Relaxed point defects in W2B (P3221)

Each is one defect in a periodic cell, named by the atoms that it adds and removes. Nearby atoms may have rearranged, and its site needn't be the most stable one. Unless it was free, the lattice is the bulk crystal's, which may come from another functional.

One interstitial H atom (B18HW36), relaxed in r2SCAN with the lattice free:
55
Lattice="-0.0001 -8.0362 -0.0007 6.9673 -12.0541 0.0001 0.0019 -8.0351 11.8786" pbc="T T T"
W 5.822 -11.394 0.013
W 3.502 -7.375 0.016
W 1.177 -3.358 0.021
W 5.805 -14.04 1.333
W 3.47 -10.022 1.323
W 1.161 -6.005 1.322
B 4.72 -16.064 1.968
B 6.883 -16.065 1.968
B 2.421 -12.056 1.966
B 4.543 -12.063 1.968
B 0.09 -8.042 1.967
B 2.243 -8.037 1.966
W 5.774 -18.104 2.559
W 3.476 -14.085 2.609
W 1.165 -10.069 2.613
W 5.829 -20.763 3.931
H 6.941 -18.075 3.927
W 3.512 -16.736 3.931
W 1.211 -12.675 3.937
W 5.788 -15.399 3.974
W 3.481 -11.393 3.977
W 1.182 -7.418 3.978
W 5.793 -18.088 5.335
W 3.511 -14.067 5.294
W 1.189 -10.058 5.302
B 5.859 -22.022 5.938
B 6.925 -20.177 5.936
B 3.517 -18.01 5.942
B 4.603 -16.13 5.941
B 2.295 -12.122 5.946
B 1.241 -13.969 5.963
W 6.955 -24.096 6.577
W 4.63 -20.083 6.583
W 2.306 -16.055 6.579
W 4.645 -17.391 7.945
W 4.647 -14.753 7.891
W 2.326 -13.372 7.948
W 2.32 -10.735 7.892
W 0.001 -9.354 7.944
W 0.001 -6.716 7.887
W 6.952 -24.122 9.256
W 4.629 -20.103 9.259
W 2.307 -16.084 9.253
B 6.928 -20.013 9.892
B 5.858 -18.161 9.891
B 4.6 -15.99 9.893
B 3.535 -14.146 9.894
B 2.279 -11.974 9.896
B 1.209 -10.123 9.896
W 5.831 -22.09 10.532
W 3.507 -18.07 10.526
W 1.185 -14.053 10.537
W 5.787 -24.765 11.842
W 3.47 -20.747 11.841
W 1.145 -16.731 11.846
